Relaxed surfaces of HfSnNi (F-43m)

Miller indices refer to the conventional cell with roughly a = 6.1 Å. A slab's termination, or an adsorbate's site, needn't be the most stable one. Unless it was free, the lattice is the bulk crystal's, which may come from another functional.

A (111) slab (4 Hf, 4 Ni and 4 Sn atoms), relaxed in r2SCAN with the first 6 atoms held:
12
Lattice="4.2968 0 0 -2.1484 3.7212 0 0 0 27.2792" pbc="T T F"
Sn 2.148 1.24 11.008
Ni 0 0 11.885
Hf 0 2.481 12.763
Sn 0 0 14.517
Ni 0 2.481 15.394
Hf 2.148 1.24 16.271
Sn 0 2.481 7.688
Ni 2.148 1.24 8.39
Hf 0 0 9.229
Sn 0 2.481 18.021
Ni 2.148 1.24 18.963
Hf 0 0 19.7

A (100) slab (10 Hf, 10 Ni and 10 Sn atoms), relaxed in r2SCAN:
30
Lattice="6.0766 0 0 0 6.0766 0 0 0 30.1915" pbc="T T F"
Ni 1.519 4.557 7.752
Sn 3.109 0.07 8.9
Sn 6.006 2.968 8.9
Hf 3.013 3.063 9.101
Hf 0.025 6.052 9.101
Ni 1.519 1.519 10.562
Ni 4.557 4.557 10.562
Hf 0.008 3.046 12.038
Hf 3.03 6.069 12.038
Sn 6.072 0.004 12.08
Sn 3.043 3.034 12.08
Ni 4.557 1.519 13.568
Ni 1.519 4.557 13.574
Hf 0 0 15.096
Sn 3.041 0 15.096
Hf 3.038 3.038 15.096
Sn 6.074 3.038 15.096
Ni 1.519 1.519 16.618
Ni 4.557 4.557 16.624
Sn 3.043 3.043 18.112
Sn 6.072 6.072 18.112
Hf 3.03 0.008 18.154
Hf 0.008 3.03 18.154
Ni 4.557 1.519 19.629
Ni 1.519 4.557 19.629
Hf 0.025 0.025 21.09
Hf 3.013 3.013 21.09
Sn 6.006 3.108 21.292
Sn 3.109 6.006 21.292
Ni 1.519 1.519 22.439

A (110) slab (7 Hf, 7 Ni and 7 Sn atoms), relaxed in r2SCAN:
21
Lattice="4.2968 0 0 0 6.0766 0 0 0 27.8904" pbc="T T F"
Sn 0 3.068 7.353
Hf 0 0.029 7.593
Ni 2.148 1.496 7.633
Hf 2.148 3.015 9.612
Ni 0 4.585 9.64
Sn 2.148 6.044 9.68
Hf 0 0.006 11.803
Ni 2.148 1.512 11.801
Sn 0 3.039 11.787
Hf 2.148 3.033 13.945
Ni 0 4.557 13.945
Sn 2.148 6.07 13.945
Hf 0 0.006 16.088
Ni 2.148 1.512 16.089
Sn 0 3.039 16.103
Sn 2.148 6.044 18.21
Hf 2.148 3.015 18.279
Ni 0 4.585 18.251
Hf 0 0.029 20.297
Ni 2.148 1.496 20.257
Sn 0 3.068 20.538

A (331) slab (10 Hf, 10 Ni and 10 Sn atoms), relaxed in r2SCAN with the first 12 atoms held:
30
Lattice="4.2968 0 0 2.1484 9.3647 0 0 0 28.2437" pbc="T T F"
Sn 4.297 3.943 11.682
Ni 2.148 2.464 12.031
Hf 4.297 0.986 12.379
Sn 2.148 7.393 13.076
Ni 4.297 5.915 13.425
Hf 2.148 4.436 13.773
Sn 2.148 1.479 14.47
Ni 0 0 14.819
Hf 4.297 7.886 15.167
Sn 4.297 4.929 15.864
Ni 2.148 3.45 16.213
Hf 4.297 1.972 16.561
Sn 4.297 2.784 7.637
Ni 2.148 1.438 7.986
Hf 2.148 9.271 8.301
Sn 2.148 6.379 8.743
Ni 4.297 4.893 9.228
Hf 2.148 3.488 9.558
Sn 2.148 0.479 10.332
Ni 2.148 8.38 10.635
Hf 4.297 6.869 10.937
Sn 2.148 8.384 17.278
Ni 4.297 6.927 17.626
Hf 2.148 5.413 17.971
Sn 2.148 2.389 18.604
Ni 4.297 0.96 19.037
Hf 4.297 8.835 19.382
Sn 4.297 5.911 20.16
Ni 2.148 4.339 20.253
Hf 4.297 2.964 20.571

A (210) slab (20 Hf, 20 Ni and 20 Sn atoms), relaxed in r2SCAN:
60
Lattice="6.0766 0 0 0 13.5877 0 0 0 28.5877" pbc="T T F"
Ni 4.442 1.915 7.675
Sn 2.85 13.472 7.969
Sn 5.955 6.773 8.065
Hf 5.968 0.101 8.366
Hf 2.92 6.962 8.38
Ni 1.571 4.855 8.97
Ni 4.576 11.597 8.966
Sn 0.031 2.838 9.425
Sn 3.053 9.588 9.463
Hf 3.048 2.649 9.58
Hf 0.04 9.414 9.559
Ni 1.491 0.685 10.243
Ni 4.546 7.492 10.272
Sn 3.109 5.421 10.921
Hf 0.057 5.456 10.875
Sn 0.06 12.183 10.916
Hf 3.089 12.249 10.854
Ni 4.583 3.391 11.569
Ni 1.539 10.18 11.576
Hf 0.006 1.371 12.229
Sn 3.05 1.355 12.27
Sn 0.017 8.155 12.279
Hf 3.05 8.166 12.265
Ni 1.553 6.12 12.936
Ni 4.588 12.909 12.926
Sn 0.03 4.08 13.604
Hf 3.066 4.075 13.614
Hf 0.028 10.869 13.624
Sn 3.066 10.875 13.613
Ni 1.536 2.035 14.285
Ni 4.574 8.835 14.303
Hf 3.066 0.001 14.964
Hf 0.028 6.795 14.974
Sn 3.068 6.79 14.984
Sn 0.028 13.583 14.975
Ni 4.591 4.75 15.652
Ni 1.55 11.549 15.662
Hf 0.012 2.704 16.323
Sn 3.055 2.715 16.309
Sn 0.011 9.515 16.317
Hf 3.044 9.499 16.358
Ni 4.577 0.69 17.012
Ni 1.545 7.479 17.019
Sn 0.071 5.45 17.667
Hf 3.096 5.414 17.713
Hf 0.051 12.209 17.734
Sn 3.098 12.275 17.671
Ni 1.508 3.378 18.316
Ni 4.529 10.186 18.345
Hf 3.078 1.456 19.029
Hf 0.01 8.221 19.007
Sn 0.015 1.282 19.125
Sn 3.069 8.032 19.163
Ni 4.609 6.015 19.617
Ni 1.538 12.861 19.622
Hf 5.958 3.908 20.207
Hf 2.93 10.769 20.221
Sn 2.917 4.097 20.523
Sn 5.888 10.986 20.619
Ni 1.404 8.955 20.913
